Relaxed structures from a DFT study of interstitial Ta in ScAl7N8 (Cm)

They can include metastable forms and reference structures, such as a clean host or a free molecule. Learned potentials proposed many of the starting structures, and made any amorphous part.

A periodic cell (Al56N64Sc8Ta, charge +5), relaxed in r2SCAN:
129
Lattice="-10.0372 -6.3218 -0.0035 10.0372 -6.3218 0.0035 0.0141 -6.3218 10.9645" pbc="T T T"
Sc -4.983 -9.482 0.002
N -2.906 -9.483 0.009
Al 0.069 -9.482 0.027
N 2.199 -9.482 0.043
N -7.939 -6.336 0.011
N 2.098 -6.307 0.015
N -3.099 -3.16 0.133
Al -2.433 -11.023 0.948
Al -2.433 -7.942 0.949
Al 6.587 -7.717 0.904
Al -3.45 -4.926 0.9
Al 2.567 -11.14 0.983
N -0.521 -10.982 0.985
N -0.52 -7.982 0.984
Al -7.45 -7.905 0.97
N -5.605 -7.853 1.026
Al 2.567 -7.825 0.984
N 4.637 -7.728 0.997
N -5.4 -4.915 0.994
N 4.432 -4.79 1.03
Al 2.587 -4.739 0.974
N -0.406 -4.537 1.003
N -0.408 -1.784 1.002
Ta -1.579 -3.16 1.583
N 6.948 -7.954 2.745
N -3.09 -4.69 2.742
Al 0.174 -14.139 2.846
Al -4.948 -11.066 2.767
N -3.04 -11.09 2.752
N 2.008 -11.062 2.772
Al 0.073 -11.03 2.757
N -8.039 -7.928 2.79
Al -4.948 -7.898 2.767
N -3.04 -7.875 2.752
Al 0.073 -7.935 2.757
N 2.008 -7.902 2.772
Al 0.174 -4.826 2.847
N 1.998 -4.714 2.794
Al 4.952 -11.091 2.874
Al 4.952 -7.874 2.874
N -0.584 -9.482 3.544
N -0.758 -3.161 3.451
N -5.625 -6.347 3.578
N 4.413 -6.296 3.582
Al 2.544 -12.651 3.7
Al -2.409 -12.619 3.674
N -0.498 -12.634 3.668
Al -7.376 -9.482 3.703
N -5.486 -9.482 3.682
Al -2.477 -9.482 3.651
Al 2.56 -9.482 3.705
N 4.507 -9.482 3.717
Al -2.409 -6.346 3.674
N -0.497 -6.331 3.668
Al 2.545 -6.314 3.701
Al 7.264 -9.483 3.875
N -2.926 -12.658 5.48
Sc 5.037 -12.651 5.519
Sc -5 -12.635 5.516
Al 0.051 -12.641 5.544
N 1.985 -12.647 5.513
N -7.99 -9.482 5.481
Al -4.944 -9.482 5.522
N -2.995 -9.482 5.506
Sc -0.01 -9.482 5.503
N 2.066 -9.482 5.501
Sc 10.027 -9.482 5.473
N -2.927 -6.307 5.479
Al 0.051 -6.323 5.544
N 1.985 -6.317 5.513
Al 4.982 -9.482 5.613
N 6.949 -9.482 5.634
Al 2.561 -14.237 6.429
Al -2.453 -11.076 6.436
Al 2.539 -11.057 6.442
Al -7.476 -11.049 6.425
Al -2.453 -7.888 6.436
Al 2.539 -7.907 6.441
Al -2.451 -14.19 6.474
N -0.57 -14.154 6.467
N -0.579 -11.167 6.482
Al 7.586 -11.096 6.478
N -5.594 -10.962 6.461
N 4.416 -10.99 6.491
N -5.594 -8.002 6.461
N 4.416 -7.974 6.491
N -0.579 -7.797 6.482
N -0.57 -4.81 6.467
Al -4.955 -14.248 8.215
Al 0.038 -14.211 8.234
N 1.936 -14.2 8.236
Al -9.999 -11.076 8.231
N -8.101 -11.086 8.232
Al -4.98 -11.059 8.204
Al 0.036 -11.093 8.219
Al 5.082 -11.039 8.219
Al -4.98 -7.906 8.205
Al 0.036 -7.871 8.22
N -3.054 -14.237 8.252
N 1.933 -11.063 8.253
N 6.983 -11.05 8.256
N -3.074 -11.05 8.269
N -3.074 -7.915 8.269
N 1.933 -7.902 8.253
Al 2.49 -15.804 9.044
N -5.648 -9.482 8.956
N 4.458 -9.482 9.025
Al -7.47 -12.652 9.108
N -5.566 -12.655 9.097
Al -2.5 -12.658 9.119
N -0.613 -12.645 9.053
Al 2.567 -12.634 9.111
N 4.471 -12.632 9.1
Al 7.538 -12.63 9.123
Al -2.454 -9.482 9.135
N -0.539 -9.482 9.147
Al 2.607 -9.482 9.063
N -0.613 -6.319 9.053
Al -2.407 -15.804 9.153
N -0.47 -15.804 9.166
Al 0.346 -9.483 10.762
Sc 4.63 -15.804 10.891
Al -5.096 -12.819 10.883
N -3.113 -12.753 10.932
Al 4.941 -12.468 10.887
N 6.924 -12.534 10.936
N 2.143 -9.483 10.95
Sc 0.013 -12.632 10.959
Sc 0.013 -6.333 10.959

A periodic cell (Al56N64Sc8Ta, charge -2, atomic moments summing to 0.6 μB), relaxed in r2SCAN:
129
Lattice="-10.0372 -6.3218 -0.0035 10.0372 -6.3218 0.0035 0.0141 -6.3218 10.9645" pbc="T T T"
N 1.977 -9.505 0.038
Sc 4.903 -9.444 0.029
Al -5.011 -6.358 0.037
N -8.046 -6.285 0.004
N -3.055 -6.317 0.024
Sc -0.202 -6.331 0.015
Al -0.015 -9.482 0.053
Sc 4.583 -3.416 0.154
Al -2.545 -7.972 0.937
Al -7.527 -7.84 0.95
Al 2.374 -7.832 0.948
Al -2.528 -4.708 0.945
Al 2.504 -11.083 0.956
Al -2.648 -11.039 0.962
N -0.658 -10.956 1.018
N -0.665 -8.042 1.034
Al 7.609 -7.957 0.953
N -5.639 -7.819 1.003
N 4.418 -7.652 0.97
N -5.63 -4.834 0.987
Ta 1.882 -4.774 0.987
N -0.663 -4.537 1.017
N -0.584 -1.656 1.027
N 5.481 -5.06 1.103
Al 3.89 -5.856 1.534
Al -5.001 -7.86 2.742
Al 0.008 -7.882 2.748
Al -5.022 -4.755 2.745
N 1.913 -11.056 2.772
Al -0.024 -11.028 2.763
N 1.901 -7.976 2.812
Al -10.008 -7.928 2.765
N -8.105 -7.905 2.778
N -3.103 -7.883 2.782
Al 5.074 -7.883 2.758
N 6.94 -7.846 2.757
N -3.123 -4.739 2.769
Al -0.146 -4.699 2.822
Al -4.673 -10.937 2.917
N -2.845 -11.029 2.969
N 1.655 -4.603 3.153
N 4.394 -6.224 3.438
N -0.564 -9.438 3.608
N -5.666 -6.302 3.553
Al 2.383 -6.263 3.566
N -0.747 -3.095 3.58
Al -2.371 -12.65 3.729
N -0.481 -12.657 3.704
Al 2.482 -12.637 3.653
Al -7.412 -9.467 3.665
Al 2.545 -9.498 3.672
N 4.483 -9.452 3.655
Al 7.461 -9.453 3.667
N -5.481 -9.441 3.713
Al -2.415 -9.407 3.721
Al -2.488 -6.32 3.667
N -0.609 -6.333 3.696
Sc -9.963 -9.476 5.427
Sc 4.972 -6.321 5.449
N -2.983 -12.659 5.517
Al 0.053 -12.656 5.543
N 2.006 -12.633 5.516
Sc 5.008 -12.627 5.488
Al -4.954 -9.459 5.549
N -3.01 -9.46 5.543
Sc 0.031 -9.48 5.521
N 2.097 -9.49 5.503
Al 5.031 -9.469 5.529
N 6.958 -9.469 5.51
N -7.894 -9.439 5.511
N -2.966 -6.303 5.496
Al 0.046 -6.3 5.5
N 2.01 -6.328 5.499
Al 2.582 -14.224 6.442
Al -2.469 -11.081 6.444
Al -7.466 -11.033 6.414
Al 2.561 -11.047 6.448
Al 7.584 -11.047 6.414
Al -2.446 -7.871 6.422
Al 2.562 -7.905 6.423
N -0.567 -4.796 6.44
Al -2.466 -14.221 6.451
N -0.577 -14.16 6.47
N -0.588 -11.164 6.474
N -5.573 -10.974 6.469
N 4.439 -10.958 6.478
N -5.574 -7.978 6.473
N 4.442 -7.974 6.482
N -0.57 -7.787 6.457
N -3.103 -14.245 8.239
Al 0.044 -14.189 8.248
N 1.958 -14.207 8.2
N -8.072 -11.052 8.225
Al -5.008 -11.056 8.249
N 1.928 -11.074 8.229
Al -9.975 -11.033 8.2
N -3.111 -11.046 8.244
Al 5.084 -11.019 8.23
N 6.992 -11.046 8.222
Al -4.956 -7.929 8.205
N -3.059 -7.917 8.208
Al 0.062 -7.881 8.208
N 1.953 -7.881 8.209
Al 0.018 -11.091 8.251
Al 5.037 -7.938 8.276
N -0.534 -6.296 8.949
Al 7.653 -12.653 9.011
N -0.694 -12.638 8.975
N -5.639 -9.469 9.034
N 4.388 -9.5 9.045
Al 2.494 -15.773 9.133
Al -2.546 -12.651 9.114
N 4.566 -12.653 9.096
Al 2.606 -12.639 9.139
Al -2.476 -9.479 9.135
N -0.573 -9.46 9.111
Al 2.51 -9.478 9.098
Al -2.473 -15.793 9.19
N -0.522 -15.794 9.154
Al -7.496 -12.636 9.155
N -5.568 -12.646 9.159
N 1.803 -12.91 10.721
N 7.3 -12.771 10.838
Al 5.437 -12.721 10.771
N -3.038 -15.785 10.945
Al -0.027 -9.415 10.946
N 1.884 -9.274 10.865
Sc 9.92 -12.612 10.963
N -3.031 -9.472 10.962

A periodic cell (Al56N64Sc8Ta, atomic moments summing to 0.6 μB), relaxed in r2SCAN:
129
Lattice="-10.0372 -6.3218 -0.0035 10.0372 -6.3218 0.0035 0.0141 -6.3218 10.9645" pbc="T T T"
N -2.997 -9.486 0.01
Al -0.001 -9.494 0.028
N 1.96 -9.475 0.008
Al 5.044 -6.355 0.005
Al -5.007 -6.289 0.003
N -3.083 -6.321 -0.001
Sc 0.03 -6.22 0.031
Sc 4.855 -3.163 0.022
Sc 0.071 -0.158 0.047
N 2.618 -3.195 0.071
Al -7.378 -7.765 0.849
Al -2.491 -11.049 0.927
Al 2.558 -11.026 0.934
Al -2.502 -7.924 0.926
Al 2.549 -7.927 0.936
Al 2.709 -4.885 0.893
N -0.587 -11.02 0.964
N -0.597 -7.966 0.965
N 4.452 -7.859 0.992
Al 7.418 -7.824 1.027
N -5.529 -7.715 1.022
N 4.544 -4.937 1.036
N -5.574 -4.776 0.987
Al -2.599 -4.805 1.001
N -0.773 -4.682 1.096
N -0.813 -1.614 1.163
Ta 0.846 -3.126 1.44
Al 0.003 -11.016 2.726
N 1.92 -11.033 2.748
Al 0.004 -7.94 2.727
N 1.894 -4.764 2.736
Al -4.978 -11.098 2.769
N -3.084 -11.071 2.771
Al 4.993 -11.068 2.777
N -8.165 -7.869 2.763
Al -4.99 -7.862 2.757
N -3.092 -7.887 2.766
N 1.919 -7.924 2.75
Al 4.983 -7.89 2.783
N 6.877 -7.875 2.831
N -3.142 -4.758 2.807
Al -0.129 -14.055 2.896
Al -0.105 -4.886 2.854
N -0.645 -9.476 3.539
N -0.604 -3.158 3.507
Al 2.476 -12.619 3.645
N -5.57 -9.479 3.643
Al -2.523 -9.478 3.637
N -5.686 -6.312 3.558
Al 2.477 -6.337 3.644
N 4.349 -6.323 3.568
Al -2.505 -12.606 3.701
Al -7.476 -9.474 3.667
Al 2.538 -9.481 3.678
N 4.449 -9.482 3.692
Al 7.493 -9.479 3.652
N -0.585 -6.406 3.734
Al -2.5 -6.348 3.689
N -0.593 -12.532 3.756
N -3 -12.647 5.503
N 1.96 -12.628 5.507
Sc 4.971 -12.641 5.492
N -8.021 -9.482 5.469
Al -5.017 -9.479 5.496
N -3.059 -9.48 5.495
Sc -0.046 -9.481 5.489
N 2.027 -9.481 5.497
Al 5.034 -9.482 5.526
N 7.009 -9.483 5.509
Sc 9.993 -9.485 5.501
N -2.996 -6.314 5.494
N 1.959 -6.331 5.502
Sc 4.969 -6.322 5.497
Al 0.02 -12.621 5.561
Al 0.017 -6.338 5.551
Al -2.481 -14.203 6.441
Al 2.504 -14.237 6.42
Al -2.496 -11.085 6.416
Al 7.557 -11.084 6.445
Al -7.532 -11.045 6.415
N -5.657 -10.955 6.447
N -5.658 -8.004 6.448
Al -2.494 -7.874 6.414
Al 2.528 -7.929 6.449
N -0.596 -14.123 6.484
N -0.619 -11.156 6.479
Al 2.528 -11.033 6.452
N 4.412 -10.969 6.475
N 4.411 -7.997 6.473
N -0.616 -7.804 6.477
N -0.597 -4.843 6.488
Al -4.972 -14.244 8.22
N -3.072 -14.234 8.24
N 1.915 -14.209 8.232
Al 4.977 -14.22 8.204
N -8.12 -11.071 8.221
Al -5.058 -11.063 8.199
N -3.173 -11.092 8.193
Al -0.004 -11.071 8.228
N 6.966 -11.06 8.246
Al 5.065 -11.046 8.226
N -3.173 -7.87 8.191
Al 0.005 -7.896 8.232
Al 0.002 -14.2 8.262
N 1.907 -11.055 8.267
N 1.916 -7.909 8.266
Al 0.005 -4.775 8.268
Al -2.621 -9.481 8.94
N -0.761 -9.485 8.921
N -5.659 -9.481 9.017
N 4.454 -9.483 8.974
N -0.542 -15.808 9.15
Al 2.481 -15.804 9.124
Al 7.523 -12.65 9.134
Al -7.459 -12.633 9.111
N -5.551 -12.648 9.116
Al -2.526 -12.64 9.124
N -0.642 -12.623 9.059
Al 2.567 -12.643 9.127
N 4.475 -12.638 9.129
N -0.633 -6.352 9.073
Al -2.471 -15.807 9.166
Al 2.567 -9.485 9.166
Al -0.823 -9.449 10.765
N 2.131 -12.71 10.944
N -7.869 -12.544 10.919
Sc -4.971 -9.478 10.925
N -2.831 -9.473 10.907
N 6.968 -12.646 10.965

A periodic cell (Al56N64Sc8Ta, charge +2, atomic moments summing to 2 μB), relaxed in r2SCAN:
129
Lattice="-10.0372 -6.3218 -0.0035 10.0372 -6.3218 0.0035 0.0141 -6.3218 10.9645" pbc="T T T"
Al 0 -9.483 0.018
N 1.968 -9.483 0.008
Sc 0.014 -6.262 0.016
Sc 4.914 -3.161 0.005
Sc 0.014 -0.06 0.016
N 2.514 -3.161 0.077
Al -2.497 -11.037 0.93
Al 2.552 -11.045 0.936
Al -2.497 -7.929 0.93
Al 2.552 -7.921 0.935
Al -7.295 -7.751 0.891
Al 2.742 -4.893 0.894
N -0.595 -11.001 0.967
N -0.595 -7.964 0.966
N 4.458 -7.84 0.983
Al 7.424 -7.824 1.012
N -5.478 -7.732 1.012
N 4.559 -4.912 1.015
N -5.579 -4.803 0.98
Al -2.614 -4.82 1.009
N -0.739 -4.644 1.074
N -0.738 -1.679 1.074
Ta 0.849 -3.161 1.448
Al 0.01 -11.01 2.729
N 1.921 -11.046 2.746
Al 0.01 -7.955 2.728
N -8.16 -7.919 2.707
N 1.921 -7.92 2.745
N 1.878 -4.726 2.711
Al -4.964 -11.091 2.766
N -3.079 -11.069 2.763
Al 4.991 -11.081 2.774
Al -4.965 -7.875 2.767
N -3.079 -7.896 2.764
Al 4.992 -7.885 2.773
N 6.911 -7.871 2.808
N -3.128 -4.772 2.805
Al -0.142 -14.063 2.891
Al -0.143 -4.902 2.891
N -0.642 -9.483 3.541
N -5.689 -6.333 3.544
N 4.349 -6.311 3.547
N -0.614 -3.161 3.486
Al 2.478 -12.625 3.645
N -5.556 -9.483 3.649
Al -2.517 -9.483 3.644
Al 2.479 -6.341 3.645
Al -2.505 -12.598 3.699
N -0.589 -12.54 3.735
Al -7.435 -9.483 3.701
Al 2.55 -9.482 3.673
N 4.466 -9.482 3.676
Al 7.473 -9.483 3.655
Al -2.506 -6.367 3.699
N -0.589 -6.425 3.735
N -3 -12.649 5.493
N 1.957 -12.637 5.495
Sc 4.966 -12.641 5.489
N -8.022 -9.483 5.469
Al -5.002 -9.483 5.511
N -3.052 -9.482 5.495
Sc -0.039 -9.482 5.481
N 2.03 -9.483 5.488
Al 5.031 -9.483 5.521
N 7.008 -9.482 5.501
Sc 9.992 -9.483 5.501
N -3 -6.316 5.493
N 1.956 -6.329 5.495
Sc 4.966 -6.324 5.489
Al 0.018 -12.617 5.559
Al 0.018 -6.348 5.56
Al -2.485 -14.203 6.435
Al 2.512 -14.238 6.421
Al -2.497 -11.089 6.408
Al 7.552 -11.083 6.438
Al -7.525 -11.049 6.418
N -5.651 -10.965 6.446
Al 2.532 -11.034 6.44
N -5.651 -8.001 6.446
Al -2.497 -7.875 6.408
Al 2.532 -7.93 6.44
N -0.598 -14.124 6.475
N -0.617 -11.149 6.483
N 4.413 -10.967 6.472
N 4.413 -7.998 6.472
N -0.618 -7.816 6.483
N -0.597 -4.841 6.475
Al -4.975 -14.241 8.217
N -3.075 -14.233 8.235
Al 0.011 -14.203 8.247
N 1.921 -14.207 8.231
Al 4.986 -14.222 8.202
N -8.116 -11.08 8.227
Al -5.051 -11.066 8.198
N -3.154 -11.093 8.194
Al 0.008 -11.078 8.226
N 6.962 -11.054 8.238
Al 5.062 -11.047 8.22
N -3.154 -7.873 8.194
Al 0.008 -7.887 8.226
Al 0.011 -4.762 8.247
N 1.914 -11.056 8.263
N 1.914 -7.909 8.263
Al -2.612 -9.483 8.926
N -5.654 -9.483 9.014
N -0.708 -9.483 8.994
N 4.445 -9.483 8.989
Al -2.464 -15.805 9.146
N -0.539 -15.804 9.143
Al 2.486 -15.805 9.115
N -5.558 -12.652 9.132
Al -7.468 -12.643 9.119
Al -2.517 -12.648 9.112
N -0.632 -12.628 9.056
Al 2.57 -12.645 9.122
N 4.479 -12.636 9.135
Al 7.521 -12.64 9.115
Al 2.572 -9.482 9.132
N -0.632 -6.337 9.056
Al -0.944 -9.483 10.796
N 2.111 -12.687 10.95
N -7.926 -12.601 10.946
Sc -4.998 -9.483 10.925
N -2.854 -9.483 10.918
N -2.985 -15.805 10.962
Al 5.081 -12.673 10.96
Al -4.957 -12.614 10.957
N -3.036 -12.645 10.961
N 7.001 -12.643 10.964

A periodic cell (Al56N64Sc8Ta, charge +4, atomic moments summing to 0.7 μB), relaxed in r2SCAN:
129
Lattice="-10.0372 -6.3218 -0.0035 10.0372 -6.3218 0.0035 0.0141 -6.3218 10.9645" pbc="T T T"
Al 0.08 -9.482 0.016
N 2.203 -9.483 0.031
N -3.123 -3.161 0.084
Al -2.429 -11.023 0.93
Al -2.429 -7.942 0.929
Al 6.605 -7.705 0.891
Al -3.431 -4.938 0.886
Al 2.58 -11.138 0.971
N -0.52 -10.981 0.968
N -0.52 -7.984 0.968
Al -7.46 -7.911 0.953
N -5.606 -7.855 1.012
Al 2.58 -7.827 0.971
N 4.641 -7.729 0.983
N -5.396 -4.915 0.978
N 4.431 -4.788 1.015
Al 2.578 -4.732 0.957
N -0.351 -4.561 0.999
N -0.351 -1.76 0.999
Ta -1.616 -3.16 1.546
Al -4.945 -11.066 2.749
N -3.036 -11.086 2.736
Al 0.073 -11.035 2.74
Al -4.945 -7.898 2.749
N -3.036 -7.88 2.736
Al 0.073 -7.929 2.74
N 6.944 -7.928 2.737
N -3.092 -4.716 2.733
Al 0.179 -14.146 2.814
N 2.008 -11.062 2.756
N -8.023 -7.927 2.782
N 2.008 -7.902 2.756
Al 0.178 -4.818 2.813
N 2.015 -4.716 2.785
Al 4.973 -11.089 2.861
Al 4.972 -7.876 2.862
N -0.704 -3.161 3.446
N -0.578 -9.482 3.53
Al -2.472 -9.483 3.634
N -5.619 -6.345 3.562
N 4.418 -6.297 3.566
Al 2.549 -12.653 3.683
Al -2.4 -12.62 3.653
N -0.487 -12.633 3.661
Al -7.373 -9.482 3.689
N -5.48 -9.482 3.666
Al 2.563 -9.483 3.686
N 4.499 -9.483 3.694
Al -2.4 -6.346 3.653
N -0.488 -6.331 3.661
Al 2.549 -6.311 3.683
Al 7.357 -9.483 3.828
Sc 0.01 -3.161 5.445
N -2.917 -12.655 5.464
Sc -4.989 -12.635 5.498
Al 0.058 -12.642 5.528
N 1.996 -12.646 5.5
N -7.97 -9.482 5.475
Al -4.939 -9.482 5.504
N -2.989 -9.482 5.491
Sc -0.008 -9.482 5.49
N 2.068 -9.483 5.485
Sc -4.989 -6.33 5.498
N -2.917 -6.31 5.464
Al 0.058 -6.323 5.528
N 1.995 -6.318 5.5
Al 5.007 -9.483 5.578
N 6.966 -9.483 5.585
Al -2.44 -14.196 6.447
Al 2.57 -14.236 6.417
Al -2.443 -11.077 6.421
Al 2.547 -11.055 6.425
Al -7.467 -11.05 6.413
N -5.584 -10.962 6.446
N -5.584 -8.002 6.446
Al -2.443 -7.888 6.421
Al 2.547 -7.909 6.425
N -0.561 -14.154 6.452
N -0.57 -11.167 6.472
Al 7.597 -11.091 6.45
N 4.426 -10.985 6.467
N 4.426 -7.98 6.466
N -0.57 -7.797 6.473
N -0.561 -4.81 6.452
N -3.046 -14.24 8.227
Al 0.041 -14.208 8.22
N 1.94 -14.203 8.222
Al -9.996 -11.079 8.217
N -8.097 -11.085 8.218
Al -4.972 -11.059 8.189
Al 0.041 -11.088 8.216
N 1.942 -11.064 8.235
Al 5.09 -11.036 8.198
N 6.992 -11.048 8.232
Al -4.972 -7.907 8.189
Al 0.041 -7.878 8.216
N 1.942 -7.901 8.235
Al 5.09 -7.93 8.197
N -3.068 -11.049 8.251
N -3.068 -7.918 8.252
N -5.646 -9.483 8.939
Al 2.495 -15.805 9.035
N -0.609 -12.645 9.04
N 4.462 -9.483 9.003
N -0.609 -6.321 9.04
Al -2.403 -15.805 9.137
Al -7.463 -12.652 9.089
N -5.559 -12.658 9.075
Al -2.493 -12.66 9.1
Al 2.575 -12.635 9.093
N 4.478 -12.63 9.08
Al 7.544 -12.629 9.104
Al -2.44 -9.483 9.129
N -0.526 -9.483 9.142
Al 2.604 -9.483 9.059
N -0.465 -15.805 9.153
Al 0.323 -9.483 10.803
Sc -4.979 -15.804 10.948
Sc 4.662 -15.804 10.877
Al -5.102 -12.819 10.869
N -3.12 -12.763 10.907
Al 4.936 -12.467 10.873
N 6.918 -12.525 10.912
N 2.151 -9.483 10.927
N -2.898 -15.805 10.958
N -7.898 -12.651 10.955
Sc 0.035 -12.621 10.954
N 2.139 -12.636 10.959
Sc 0.035 -6.344 10.954

A periodic cell (Al28N32Sc4Ta, charge +3, atomic moments summing to 1.3 μB), relaxed in r2SCAN:
65
Lattice="-5.0116 6.3218 5.4805 5.0116 6.3218 -5.4805 -5.0257 6.3218 -5.484" pbc="T T T"
Al 0.043 11.028 -8.215
N -0.6 9.47 -7.386
Al -2.492 9.45 -7.317
Al -2.415 12.598 -7.271
N -0.475 12.62 -7.285
N -3.195 9.314 -5.556
N 2.186 9.435 -5.497
Sc 0.067 9.502 -5.473
Al -5.001 15.852 -5.458
N -3.059 15.883 -5.51
Al -0.016 6.323 -5.379
N -3.061 12.595 -5.42
N 1.923 6.304 -5.329
Al -2.461 7.879 -4.553
Al -3.452 10.841 -4.631
Al -2.663 14.357 -4.632
N -5.632 7.899 -4.468
N -0.577 7.86 -4.494
Al 2.551 7.873 -4.466
N -5.403 10.901 -4.51
N 0.034 11.257 -4.47
N -5.516 14.373 -4.468
N -5.597 17.315 -4.485
Ta -1.561 12.265 -3.837
Al 0.08 4.729 -2.754
N -3.027 14.153 -2.754
N -3.063 4.701 -2.739
N 1.976 4.72 -2.685
Al -4.95 7.886 -2.74
N -3.05 7.914 -2.745
Al 0.08 7.879 -2.75
N 1.977 7.864 -2.664
N -3.126 11.055 -2.703
Al -4.966 14.245 -2.712
Al -5.083 11.029 -2.625
Al 0.315 10.951 -2.621
Al -2.42 6.31 -1.962
N -0.566 6.303 -2.029
N -0.649 12.565 -1.979
Al -2.422 3.138 -1.873
N -0.535 3.117 -1.905
N -5.578 9.426 -1.891
Al -7.435 9.429 -1.819
Al -2.403 9.463 -1.836
N -0.478 9.461 -1.823
Al -7.376 12.661 -1.794
N -5.468 12.664 -1.784
Al -2.727 12.633 -1.616
Al -0.156 2.981 -0.071
Al -4.631 6.369 -0.136
Sc -0.201 6.385 -0.069
N -2.725 6.354 -0.041
Sc -4.971 9.441 0.034
N -2.901 9.486 -0.004
Sc -9.999 12.614 -0.014
N -7.927 12.63 -0.004
Al -2.434 4.694 0.935
N -5.61 7.694 0.937
Al -7.453 11.084 0.939
Al -2.362 7.973 0.958
Al -2.444 11.034 0.994
N -5.583 11.112 0.981
Al -4.902 7.894 2.745
N -3.027 7.853 2.73
N -2.838 4.732 2.8

A periodic cell (Al56N64Sc8Ta, charge +1, atomic moments summing to 1.3 μB), relaxed in r2SCAN:
129
Lattice="-10.0372 -6.3218 -0.0035 10.0372 -6.3218 0.0035 0.0141 -6.3218 10.9645" pbc="T T T"
Sc -4.99 -9.479 0.017
N -2.932 -9.468 0.034
Al 0.07 -9.48 0.049
N 2.02 -9.492 0.027
Sc -9.999 -6.329 0.027
Al -4.979 -6.334 0.036
N -3.038 -6.334 0.013
Sc 0.025 -6.335 0
N 7.028 -6.335 0.048
Sc -5.024 -3.168 0.001
Al 5.083 -6.335 0.063
Al -0.009 -3.178 0.066
N 1.947 -3.165 0.118
Al 7.574 -7.925 0.943
Al -2.469 -4.75 0.943
Al 2.573 -11.086 0.955
Al -2.445 -11.049 0.951
N -0.565 -10.966 0.982
N -0.566 -7.99 0.995
Al -7.457 -7.889 0.965
Al -2.453 -7.906 0.971
Al 2.568 -7.895 0.954
N -5.585 -7.819 1.004
N 4.444 -7.812 0.997
N -5.586 -4.848 0.991
Al 2.573 -4.78 0.971
N 4.455 -4.831 0.997
N -0.588 -4.681 0.988
N -0.591 -1.683 0.977
Al 0.029 -11.045 2.739
N -8.082 -7.94 2.724
Al 0.038 -7.908 2.75
Al 5.056 -7.881 2.738
N 6.953 -7.893 2.734
Al 0.052 -4.751 2.741
Al 0.06 -1.616 2.714
Al -4.988 -11.069 2.761
N -3.088 -11.068 2.753
N 1.939 -11.06 2.768
Al -4.989 -7.868 2.789
N -3.087 -7.88 2.764
N 1.955 -7.923 2.77
Al -4.973 -4.777 2.751
N -3.069 -4.752 2.751
N 1.959 -4.748 2.755
N -0.64 -9.48 3.508
N -0.559 -3.174 3.497
N -0.574 -12.665 3.575
Al 2.496 -12.686 3.606
Al -2.46 -12.647 3.605
Al -2.519 -9.474 3.622
N 4.519 -9.484 3.648
Al 7.62 -9.471 3.561
N -5.659 -6.307 3.583
Al 2.519 -6.318 3.635
N 4.414 -6.323 3.577
Al -7.467 -9.496 3.667
N -5.535 -9.481 3.679
Al 2.593 -9.5 3.675
Al -2.476 -6.319 3.693
N -0.541 -6.325 3.669
N 1.754 -12.929 5.334
Al 5.354 -9.391 5.341
Al -0.141 -12.807 5.394
Sc -0.108 -9.407 5.442
N 7.22 -9.368 5.391
Sc -4.963 -12.642 5.491
N -2.862 -12.624 5.481
N -7.997 -9.529 5.477
Al -4.959 -9.458 5.513
N -2.954 -9.489 5.511
Sc 9.966 -9.516 5.488
N 1.963 -9.436 5.485
N -3.019 -6.329 5.481
Al -0.048 -6.262 5.517
N 1.927 -6.234 5.462
Sc 4.82 -12.475 5.597
Al 1.797 -11.385 6.271
Al 2.419 -7.755 6.323
Al 2.535 -14.306 6.407
N -0.354 -11.21 6.438
Al -2.401 -11.076 6.426
Al -7.473 -11.029 6.424
N 4.412 -8.047 6.419
Al -2.492 -7.834 6.432
Al -2.417 -14.202 6.451
N -0.586 -14.172 6.528
N -5.574 -10.978 6.459
Al 7.38 -11.047 6.463
N -5.603 -7.981 6.47
N -0.589 -7.764 6.496
N -0.669 -4.824 6.503
N 5.333 -10.752 6.598
Ta 3.469 -9.924 7.079
N -3.067 -14.27 8.246
Al -4.943 -14.24 8.245
Al 0.077 -14.209 8.249
N 1.979 -14.203 8.238
N -8.083 -11.094 8.23
Al -4.953 -11.051 8.216
N -3.022 -11.065 8.221
N 2.002 -7.962 8.205
Al -4.962 -7.94 8.226
Al 0.053 -7.906 8.231
Al 0.016 -4.765 8.231
Al -0.004 -11.093 8.305
N 1.894 -11.068 8.323
N -3.051 -7.919 8.256
Al 5.343 -11.139 8.418
N 7.178 -11.075 8.428
N -0.629 -12.663 9.041
N 4.378 -9.553 9.034
N -5.616 -9.507 9.022
Al 2.529 -15.817 9.126
N -5.511 -12.661 9.129
Al -2.5 -12.665 9.139
Al -7.432 -12.646 9.132
Al 2.644 -12.65 9.138
Al -2.431 -9.485 9.146
N -0.522 -6.364 9.064
Al -2.336 -15.793 9.207
N -0.442 -15.787 9.178
N 4.56 -12.673 9.176
Al 7.643 -12.699 9.192
N -0.508 -9.486 9.157
Al 2.405 -9.497 9.323
N -7.916 -12.661 10.956
N 2.111 -12.651 10.963
N -2.935 -9.499 10.962
